Relaxed point defects in Sr5La5CuNi4O20 (P1)

Each is one defect in a periodic cell, named by the atoms that it adds and removes. Nearby atoms may have rearranged, and its site needn't be the most stable one. Unless it was free, the lattice is the bulk crystal's, which may come from another functional.

One interstitial O atom (CuLa5Ni4O21Sr5, net moment 2 μB), relaxed in r2SCAN with the lattice free:
36
Lattice="-6.826 -0.0024 -0.0094 -3.2813 0.3905 -7.9931 5.7292 -8.499 -0.0044" pbc="T T T"
O -0.989 -5.176 -7.49
O -2.936 -2.201 -7.375
O -5.512 -3.674 -7.297
La -0.728 -7.712 -6.662
O 1.339 -6.245 -6.553
Sr -3.331 -4.895 -6.586
Cu -4.856 -1.982 -6.527
O -6.827 -1.617 -5.771
O -2.95 -7.504 -5.726
O -4.321 -0.306 -5.715
O -1.754 -3.842 -5.168
La 0.513 -4.422 -5.048
Ni 1.989 -7.17 -4.94
O -4.354 -2.913 -4.873
La -2.239 -1.427 -4.79
O 0.112 -6.812 -4.162
O -4.239 -5.495 -4.125
O -1.943 -3.984 -3.745
Sr -5.457 -1.028 -3.475
O 2.434 -8.101 -3.296
Ni -3.852 -3.838 -3.269
Sr -2.179 -6.664 -3.186
O 1.156 -3.748 -2.574
O -0.977 -0.825 -2.567
O -3.44 -2.18 -2.433
La 1.444 -6.268 -1.89
O -3.293 -4.785 -1.674
Ni -2.723 -0.535 -1.734
Sr -1.067 -3.284 -1.5
O 3.568 -7.397 -0.963
O -0.822 -5.963 -0.954
O -4.494 -0.216 -0.905
Ni -2.693 -5.732 -0.174
La -4.28 -2.921 -0.227
O -2.225 -1.426 -0.152
Sr -0.006 -0.016 -0.022

One interstitial H atom (Cu2HLa10Ni8O40Sr10, net moment 5 μB), relaxed in r2SCAN with the lattice free:
71
Lattice="-3.5688 -0.4042 7.9131 -5.7365 8.4914 0.0061 -13.6394 0.0154 0.0293" pbc="T T T"
O -3.417 3.012 0.625
O -5.116 5.874 0.577
O -10.253 3.015 0.663
O -14.694 4.45 0.692
O -7.923 4.493 0.715
O -12.179 5.884 0.695
H -6.061 5.829 0.791
La -9.989 0.408 1.352
La -3.191 0.43 1.354
O -14.736 1.891 1.483
O -7.926 1.9 1.466
Cu -14.097 6.119 1.464
Sr -12.535 3.317 1.606
Sr -5.717 3.271 1.597
Cu -7.591 6.164 1.597
O -16.128 6.374 2.244
O -12.232 0.626 2.297
O -5.422 0.682 2.282
O -9.505 6.43 2.294
O -13.639 7.83 2.288
O -6.8 7.788 2.269
La -8.917 3.721 2.948
La -15.72 3.754 2.93
Ni -7.305 0.957 3.046
O -6.8 5.194 3.038
Ni -14.128 0.945 3.055
O -13.635 5.176 3.093
La -18.318 6.669 3.247
La -11.568 6.663 3.232
O -15.986 1.266 3.813
O -9.169 1.286 3.807
O -6.802 2.599 3.846
O -17.93 4.109 3.8
O -11.138 4.075 3.845
O -13.62 2.588 3.857
Sr -14.716 7.066 4.529
Ni -13.048 4.244 4.639
Ni -6.204 4.243 4.591
Sr -7.9 7.044 4.553
O -13.654 0.022 4.673
O -6.836 0.026 4.687
Sr -11.456 1.481 4.779
Sr -4.633 1.455 4.761
O -14.915 4.399 5.432
O -8.1 4.397 5.416
O -19.342 5.938 5.439
O -17.033 7.353 5.403
O -12.59 5.935 5.485
O -10.237 7.324 5.454
La -14.655 1.87 6.085
La -7.839 1.884 6.077
O -5.681 3.28 6.216
Ni -18.787 7.589 6.221
Ni -11.995 7.568 6.241
O -12.563 3.306 6.271
Sr -17.147 4.767 6.345
Sr -10.408 4.753 6.293
O -12.582 0.724 7.024
O -5.784 0.702 7.022
O -16.873 2.115 7.022
O -10.07 2.156 7.022
O -20.582 7.823 7.027
O -13.787 7.819 7.036
La -20.23 5.163 7.599
La -13.589 5.185 7.666
Ni -18.741 2.382 7.795
Ni -11.944 2.403 7.798
O -18.271 6.683 7.783
O -11.497 6.661 7.82
Sr -17.195 -0.356 7.924
Sr -10.374 -0.378 7.916

One interstitial He atom (Cu2HeLa10Ni8O40Sr10, net moment 4 μB), relaxed in r2SCAN with the lattice free:
71
Lattice="-3.4946 -0.4196 7.9033 -5.6712 8.5089 -0.0338 -13.5186 -0.008 -0.0453" pbc="T T T"
Sr -6.749 0.053 0.012
O -10.149 2.996 0.608
O -3.391 2.992 0.616
O -14.605 4.436 0.622
O -7.847 4.439 0.661
O -5.295 5.875 0.665
O -12.017 5.821 0.766
La -9.911 0.382 1.29
La -3.148 0.401 1.33
O -14.601 1.869 1.399
O -7.843 1.88 1.428
Cu -13.971 6.098 1.388
Cu -7.228 6.109 1.422
Sr -12.423 3.306 1.54
Sr -5.661 3.32 1.56
O -15.989 6.377 2.126
O -12.117 0.599 2.236
O -9.227 6.348 2.193
O -13.491 7.816 2.207
O -6.739 7.812 2.24
O -5.361 0.62 2.268
La -15.573 3.709 2.873
La -8.814 3.718 2.909
Ni -13.99 0.921 2.985
Ni -7.229 0.93 3.013
O -13.528 5.169 3.041
O -6.739 5.167 3.046
La -18.166 6.647 3.119
La -11.409 6.62 3.162
O -15.835 1.261 3.737
O -17.786 4.075 3.742
O -9.073 1.253 3.762
O -13.444 2.565 3.779
O -6.718 2.58 3.819
O -11.025 4.108 3.793
Sr -14.577 7.091 4.385
Sr -7.815 7.032 4.477
O -13.568 -0.012 4.628
O -6.768 -0.011 4.645
Ni -12.927 4.225 4.58
Ni -6.149 4.232 4.59
Sr -11.342 1.444 4.722
Sr -4.584 1.433 4.74
O -16.905 7.361 5.23
O -14.796 4.271 5.321
O -8.002 4.385 5.381
O -19.196 5.909 5.369
O -12.528 5.926 5.434
O -10.122 7.283 5.351
La -14.517 1.845 6.008
La -7.744 1.845 6.054
Ni -18.601 7.557 6.117
O -12.417 3.282 6.215
O -5.653 3.275 6.225
Sr -17.049 4.692 6.245
Ni -11.86 7.564 6.168
Sr -10.259 4.759 6.3
He -15.275 6.284 6.501
O -12.445 0.68 6.961
O -5.65 0.683 6.979
O -16.723 2.107 6.95
O -9.962 2.117 6.976
O -20.37 7.771 6.966
O -13.598 7.902 7.004
La -20.157 5.17 7.576
Ni -18.559 2.352 7.715
Ni -11.804 2.36 7.74
La -13.381 5.131 7.653
O -18.039 6.642 7.668
O -11.362 6.65 7.733
Sr -9.166 8.078 7.864

One interstitial F atom (Cu2FLa10Ni8O40Sr10, net moment 3 μB), relaxed in r2SCAN with the lattice free:
71
Lattice="-3.4761 -0.4208 7.9124 -5.6563 8.5286 -0.0409 -13.5011 -0.0199 -0.0698" pbc="T T T"
Sr -6.716 0.016 -0.029
O -10.118 2.968 0.596
O -3.362 2.995 0.598
O -14.569 4.428 0.59
O -5.296 5.878 0.639
O -7.839 4.421 0.65
O -11.975 5.731 0.98
La -9.883 0.353 1.267
La -3.14 0.414 1.32
O -14.562 1.857 1.382
O -7.824 1.871 1.437
Cu -13.932 6.092 1.391
Cu -7.229 6.116 1.407
Sr -12.39 3.293 1.531
Sr -5.654 3.324 1.54
O -15.96 6.376 2.069
O -12.122 0.571 2.218
O -9.192 6.359 2.19
O -13.461 7.827 2.192
O -6.725 7.827 2.225
O -5.377 0.636 2.28
La -15.546 3.695 2.841
La -8.802 3.722 2.885
Ni -13.974 0.905 2.959
Ni -7.216 0.927 3.007
O -6.728 5.162 3.04
O -13.556 5.153 3.082
La -18.141 6.659 3.072
La -11.396 6.618 3.182
O -15.798 1.263 3.684
O -9.032 1.252 3.739
O -13.357 2.539 3.738
O -17.788 4.07 3.724
O -6.703 2.597 3.809
O -11.032 4.108 3.826
Sr -14.573 7.097 4.428
Sr -7.809 7.027 4.46
O -13.627 -0.012 4.609
O -6.754 0.014 4.638
Ni -12.918 4.199 4.572
Ni -6.132 4.248 4.584
Sr -11.312 1.441 4.706
Sr -4.563 1.452 4.729
O -16.967 7.439 5.07
O -14.749 4.11 5.211
O -19.169 5.91 5.336
O -7.957 4.408 5.355
O -12.496 5.929 5.429
O -10.082 7.286 5.354
La -14.488 1.823 6.002
La -7.705 1.857 6.064
Ni -18.573 7.575 6.072
O -12.417 3.298 6.207
O -5.635 3.301 6.211
Sr -16.967 4.746 6.21
Ni -11.803 7.611 6.174
Sr -10.246 4.771 6.306
F -15.194 6.268 6.537
O -12.398 0.682 6.946
O -16.685 2.127 6.944
O -5.531 0.715 6.963
O -9.952 2.134 6.967
O -20.316 7.768 6.971
O -13.459 8.094 7.062
La -20.096 5.182 7.557
La -13.414 5.18 7.636
O -17.986 6.649 7.642
Ni -18.494 2.358 7.688
Ni -11.778 2.356 7.733
O -11.337 6.669 7.736
Sr -9.125 8.083 7.866

One interstitial N atom (Cu2La10NNi8O40Sr10, net moment 3 μB), relaxed in r2SCAN with the lattice free:
71
Lattice="-3.5389 -0.4147 7.9256 -5.7101 8.5162 -0.0137 -13.601 -0.001 -0.0057" pbc="T T T"
Sr -6.733 0.086 0.11
O -10.231 3.012 0.601
O -3.433 3.004 0.615
O -14.721 4.459 0.659
O -7.934 4.47 0.651
O -12.11 5.852 0.73
O -5.34 5.886 0.692
La -9.995 0.395 1.298
La -3.165 0.423 1.323
O -14.714 1.901 1.435
O -7.919 1.917 1.443
Cu -14.06 6.124 1.395
Cu -7.329 6.129 1.424
Sr -12.513 3.316 1.551
Sr -5.713 3.34 1.556
O -16.121 6.388 2.201
O -9.3 6.376 2.197
O -13.555 7.841 2.208
O -6.81 7.839 2.247
O -12.218 0.624 2.254
O -5.38 0.65 2.267
La -8.883 3.743 2.894
La -15.687 3.75 2.907
Ni -14.098 0.946 3.011
Ni -7.284 0.959 3.021
O -13.587 5.184 3.035
O -6.815 5.187 3.047
La -18.354 6.647 3.059
La -11.453 6.637 3.168
O -15.946 1.285 3.773
O -9.146 1.267 3.786
O -13.564 2.589 3.798
O -6.79 2.612 3.831
O -17.924 4.092 3.775
O -11.095 4.103 3.795
Sr -14.538 7.097 4.364
Sr -7.872 7.064 4.512
O -13.645 0.004 4.647
O -6.786 0.015 4.643
Ni -13.013 4.243 4.594
Ni -6.207 4.257 4.597
Sr -4.632 1.453 4.736
Sr -11.43 1.571 4.709
N -17.124 7.48 5.313
O -14.872 4.309 5.377
O -8.063 4.428 5.404
O -19.284 5.933 5.396
O -12.545 5.948 5.419
O -10.194 7.324 5.374
La -14.621 1.843 6.044
O -16.246 6.831 5.993
La -7.819 1.864 6.057
O -12.512 3.308 6.235
O -5.736 3.285 6.234
Ni -18.79 7.596 6.184
Ni -11.939 7.59 6.189
Sr -10.342 4.786 6.334
Sr -17.156 4.593 6.352
O -12.557 0.701 6.995
O -5.734 0.704 6.989
O -16.851 2.12 6.997
O -10.047 2.145 7.002
O -20.619 7.813 7.027
O -13.688 7.88 7.018
La -20.314 5.209 7.611
La -13.541 5.194 7.601
Ni -18.722 2.376 7.771
Ni -11.915 2.389 7.766
O -18.288 6.684 7.752
O -11.46 6.673 7.751
Sr -3.563 -0.396 7.893

One interstitial Cl atom (ClCu2La10Ni8O40Sr10, net moment 5 μB), relaxed in r2SCAN with the lattice free:
71
Lattice="-3.5594 -0.3941 7.9435 -5.7538 8.5422 0.0048 -13.6928 0.0072 -0.0114" pbc="T T T"
Sr -6.893 0.014 0.016
Sr -13.592 0.098 0.263
O -10.343 3.016 0.7
O -3.442 3.049 0.704
O -14.828 4.437 0.69
O -7.931 4.412 0.695
O -12.258 5.869 0.739
O -5.34 5.916 0.792
La -10.032 0.407 1.371
La -3.233 0.352 1.42
Cu -7.312 6.119 1.446
O -14.841 1.887 1.508
O -7.991 1.877 1.541
Cu -14.237 6.126 1.483
Sr -12.622 3.332 1.617
Sr -5.759 3.301 1.62
O -9.442 6.267 2.036
O -12.233 0.591 2.313
O -5.537 0.688 2.252
O -16.213 6.388 2.264
O -13.71 7.847 2.321
O -6.888 7.844 2.343
La -8.953 3.773 2.922
La -15.789 3.735 2.966
Ni -7.372 0.941 3.081
Ni -14.198 0.966 3.105
O -13.727 5.184 3.121
O -6.84 5.184 3.089
La -11.666 6.621 3.069
La -18.356 6.641 3.223
O -9.189 1.243 3.834
O -18.015 4.106 3.837
O -16.011 1.45 3.907
O -13.603 2.63 3.891
O -6.87 2.614 3.876
O -11.219 4.144 3.868
O -9.846 7.853 4.222
Sr -7.637 7.006 4.55
Sr -14.786 7.076 4.565
O -13.655 0.009 4.697
O -6.862 0.027 4.672
Ni -13.118 4.269 4.672
Ni -6.256 4.259 4.672
Sr -11.508 1.432 4.794
Sr -4.665 1.65 4.775
O -14.965 4.391 5.452
O -8.142 4.426 5.496
O -19.354 5.923 5.507
O -12.652 5.931 5.468
O -17.091 7.369 5.465
Cl -10.123 7.272 5.748
La -14.73 1.863 6.093
La -7.879 1.883 6.106
O -12.63 3.287 6.272
O -5.784 3.315 6.332
Ni -18.853 7.605 6.27
Ni -12.271 7.636 6.348
Sr -10.441 4.534 6.417
Sr -17.251 4.796 6.423
O -10.076 2.1 7.027
O -12.663 0.713 7.066
O -17.028 2.122 7.08
O -20.665 7.84 7.058
O -5.916 0.744 7.159
O -13.972 7.791 7.198
La -20.462 5.211 7.7
La -13.614 5.173 7.703
Ni -12.002 2.366 7.838
O -18.387 6.701 7.847
O -11.398 6.682 7.793
Ni -18.888 2.395 7.856

One interstitial S atom (Cu2La10Ni8O40SSr10, net moment 8 μB), relaxed in r2SCAN with the lattice free:
71
Lattice="-3.7683 -0.2914 8.032 -5.9702 8.594 0.1707 -13.9383 0.1878 0.2451" pbc="T T T"
O -12.36 6.602 0.288
Sr -7.246 0.492 0.45
O -3.619 3.062 0.782
O -10.653 3.274 0.839
O -8.075 4.532 0.854
O -15.11 4.663 0.936
O -5.519 5.966 0.88
La -3.264 0.443 1.5
La -10.396 0.548 1.596
Cu -7.565 6.223 1.626
Cu -14.557 6.324 1.69
O -15.154 2.068 1.759
O -8.31 2.093 1.781
Sr -12.947 3.361 1.827
Sr -5.927 3.416 1.801
O -9.77 6.434 2.389
O -5.495 0.714 2.472
O -12.572 0.799 2.456
O -7.157 7.904 2.482
O -14.038 8 2.567
O -16.808 6.597 2.708
La -16.182 3.92 3.237
La -9.242 3.906 3.162
O -13.817 5.36 3.174
Ni -14.474 1.111 3.318
Ni -7.657 1.067 3.299
O -7.127 5.295 3.286
La -18.977 6.857 3.502
La -11.805 6.901 3.537
O -9.598 1.329 4.004
O -16.427 1.481 4.137
O -7.162 2.718 4.092
O -13.982 2.779 4.095
O -11.405 4.233 4.105
O -18.479 4.305 4.182
Sr -15.077 7.08 4.459
Ni -13.355 4.421 4.816
Ni -6.541 4.377 4.845
Sr -8.191 7.188 4.769
O -13.828 0.146 4.903
O -7.197 0.109 4.883
Sr -4.887 1.566 4.877
Sr -11.8 1.714 5.055
O -10.525 7.522 5.542
O -15.507 4.501 5.575
O -8.42 4.595 5.708
O -12.944 6.094 5.702
O -19.797 6.229 5.889
La -8.192 2.048 6.288
La -15.165 2.09 6.314
O -16.792 7.599 6.343
O -6.077 3.393 6.434
Ni -12.304 7.759 6.445
O -12.954 3.485 6.472
Sr -17.809 4.83 6.629
Sr -10.686 4.941 6.608
Ni -19.625 7.903 6.749
S -15.572 7.065 7.095
O -6.174 0.8 7.222
O -17.405 2.379 7.323
O -10.412 2.354 7.271
O -13.13 0.96 7.353
O -21.48 8.165 7.455
O -14.804 8.263 7.659
La -13.783 5.155 7.931
Sr -3.814 -0.287 8
Ni -12.404 2.609 8.083
O -12.005 6.869 8.07
Ni -19.388 2.665 8.194
La -21.044 5.488 8.152
O -19.147 7.062 8.345

One interstitial Zn atom (Cu2La10Ni8O40Sr10Zn, net moment 6 μB), relaxed in r2SCAN with the lattice free:
71
Lattice="-3.5878 -0.3803 7.9218 -5.7305 8.5594 0.0514 -13.6888 -0.0275 0.0376" pbc="T T T"
Sr -6.822 0.086 0.054
O -3.451 3.114 0.448
O -10.266 3.065 0.694
O -14.771 4.515 0.674
O -7.897 4.489 0.713
O -12.16 5.979 0.759
O -5.326 5.978 0.762
La -3.199 0.388 1.268
La -10.047 0.459 1.365
O -14.849 1.875 1.477
O -7.901 1.92 1.48
Cu -14.248 6.193 1.548
Cu -7.329 6.172 1.504
Sr -12.567 3.343 1.563
Sr -5.723 3.36 1.604
O -5.396 0.537 2.216
O -12.244 0.569 2.21
O -9.354 6.395 2.229
O -16.208 6.376 2.31
O -13.734 7.868 2.328
O -6.897 7.912 2.334
La -15.701 3.778 2.852
La -8.905 3.755 2.942
Ni -14.09 0.947 2.99
Ni -7.422 0.939 3.044
O -13.661 5.193 3.123
O -6.846 5.229 3.149
La -11.59 6.629 3.174
La -18.405 6.687 3.241
O -9.295 1.325 3.782
O -13.6 2.614 3.819
O -17.972 4.164 3.764
O -11.082 4.191 3.824
O -6.836 2.599 3.885
O -16.302 1.586 4.067
Sr -14.812 7.09 4.543
O -7.031 -0.08 4.628
O -13.743 0.018 4.626
Sr -4.921 1.075 4.607
Ni -12.982 4.252 4.61
Sr -7.902 7.085 4.565
Ni -6.185 4.282 4.652
Sr -11.494 1.474 4.786
Zn -17.083 3.078 5.245
O -15.379 4.226 5.433
O -10.329 7.278 5.39
O -12.759 5.935 5.539
O -19.424 5.997 5.534
O -17.102 7.47 5.498
O -8.059 4.415 5.613
La -14.636 1.853 6.074
La -7.905 1.918 6.075
O -5.325 3.31 6.05
Ni -12.096 7.583 6.249
O -12.622 3.36 6.261
Ni -18.897 7.683 6.274
Sr -10.408 4.819 6.379
Sr -17.207 5.27 6.654
O -5.83 0.694 6.948
O -12.651 0.753 7.03
O -10.094 2.162 7.005
O -20.7 7.903 7.02
O -16.911 2.096 7.065
O -13.83 7.875 7.104
Ni -18.787 2.407 7.745
La -20.485 5.226 7.696
La -13.576 5.213 7.748
Ni -11.975 2.439 7.8
O -11.527 6.724 7.815
O -18.458 6.848 7.917
Sr -9.319 8.179 7.935

One interstitial C atom (CCu2La10Ni8O40Sr10, net moment 8 μB), relaxed in r2SCAN with the lattice free:
71
Lattice="-3.7345 -0.4251 7.9468 -5.8677 8.4752 0.0438 -14.0451 -0.047 0.1301" pbc="T T T"
O -12.519 5.839 0.736
O -10.663 3.072 0.784
O -15.104 4.36 0.772
O -8.219 4.397 0.77
O -3.789 3.458 1.03
O -5.007 5.315 1.172
La -10.334 0.284 1.399
La -3.294 0.272 1.456
O -15.191 1.807 1.594
O -8.381 1.763 1.559
Sr -6.352 2.929 1.583
Cu -14.496 6.05 1.556
Cu -7.621 6.041 1.591
Sr -12.869 3.235 1.685
C -4.352 4.372 1.753
O -5.573 0.613 2.278
O -16.541 6.328 2.329
O -9.803 6.439 2.31
O -6.936 7.694 2.302
O -12.54 0.514 2.357
O -14.044 7.722 2.39
La -9.336 3.679 2.996
Ni -14.586 0.862 3.14
La -15.889 3.646 3.077
Ni -7.697 0.883 3.162
O -18.416 4.19 3.165
O -13.949 5.108 3.167
O -7.309 5.087 3.205
La -11.915 6.637 3.3
La -18.791 6.813 3.446
O -16.605 1.246 3.916
O -13.977 2.502 3.948
O -7.109 2.579 3.94
O -9.532 1.242 3.999
O -11.448 4.042 3.967
Sr -15.131 6.974 4.633
Sr -8.163 7.026 4.607
O -7.104 -0.024 4.748
Ni -13.406 4.192 4.746
Ni -6.656 4.232 4.715
O -14.182 -0.019 4.768
Sr -4.886 1.348 4.771
Sr -11.831 1.43 4.933
O -15.453 4.328 5.487
O -19.825 5.762 5.451
O -17.476 7.285 5.456
O -10.596 7.333 5.541
O -12.964 5.879 5.595
O -8.421 4.423 5.722
La -8.191 1.809 6.083
La -15.148 1.815 6.166
O -5.845 3.302 6.186
Ni -19.367 7.49 6.327
O -13.016 3.261 6.38
Sr -10.812 4.673 6.415
Ni -12.387 7.524 6.366
Sr -17.623 4.724 6.561
O -13.127 0.695 7.146
O -17.333 1.985 7.085
O -10.331 1.989 7.085
O -6.137 0.749 7.161
O -21.355 7.558 7.244
O -14.188 7.714 7.181
La -20.788 5.184 7.654
Ni -19.161 2.26 7.831
La -14.021 5.138 7.798
Sr -3.77 -0.362 7.913
Ni -12.518 2.319 7.916
O -18.808 6.573 7.895
O -11.797 6.578 7.924
Sr -16.649 7.985 8.013

One interstitial B atom (BCu2La10Ni8O40Sr10, net moment 7 μB), relaxed in r2SCAN with the lattice free:
71
Lattice="-3.7099 -0.4308 7.9235 -5.8396 8.4495 0.0312 -13.9852 -0.0516 0.1143" pbc="T T T"
O -10.613 2.992 0.706
O -15.044 4.308 0.732
O -12.494 5.785 0.72
O -8.226 4.366 0.756
O -3.77 3.349 0.956
O -5.036 5.352 1.104
La -10.316 0.251 1.382
La -3.312 0.287 1.444
O -8.36 1.739 1.536
Cu -14.457 5.996 1.525
O -15.135 1.763 1.556
Sr -6.318 2.937 1.581
Sr -12.839 3.195 1.649
Cu -7.595 6 1.557
B -4.339 4.341 1.733
O -12.523 0.486 2.325
O -5.619 0.582 2.29
O -16.456 6.276 2.291
O -9.782 6.402 2.287
O -6.942 7.652 2.278
O -14 7.672 2.363
La -15.902 3.597 3.025
La -9.303 3.643 2.99
Ni -14.525 0.821 3.105
Ni -7.66 0.853 3.134
O -13.92 5.055 3.142
O -18.338 4.134 3.221
O -7.293 5.057 3.179
La -11.884 6.585 3.274
La -18.755 6.675 3.368
O -16.538 1.186 3.878
O -13.939 2.46 3.92
O -7.118 2.545 3.926
O -11.436 3.993 3.928
O -9.499 1.199 3.97
Sr -15.095 6.923 4.594
Sr -8.151 6.988 4.567
O -14.13 -0.063 4.731
O -7.097 -0.044 4.747
Sr -4.876 1.346 4.743
Ni -13.381 4.14 4.709
Ni -6.63 4.192 4.678
Sr -11.809 1.366 4.876
O -19.78 5.728 5.422
O -17.432 7.207 5.431
O -15.373 4.284 5.467
O -10.571 7.276 5.508
O -8.419 4.357 5.649
O -12.933 5.827 5.559
La -15.105 1.761 6.129
La -8.175 1.791 6.092
O -5.856 3.25 6.164
O -12.967 3.214 6.329
Ni -19.305 7.422 6.279
Ni -12.346 7.476 6.326
Sr -10.773 4.63 6.399
Sr -17.587 4.669 6.478
O -17.294 1.939 7.03
O -13.064 0.627 7.092
O -6.114 0.71 7.123
O -10.401 1.969 7.063
O -14.149 7.682 7.142
O -21.252 7.54 7.172
La -20.761 5.1 7.635
Ni -19.125 2.221 7.797
La -13.983 5.095 7.751
O -18.754 6.512 7.846
Sr -3.757 -0.418 7.89
Ni -12.451 2.269 7.858
O -11.775 6.538 7.878
Sr -16.6 7.923 7.97
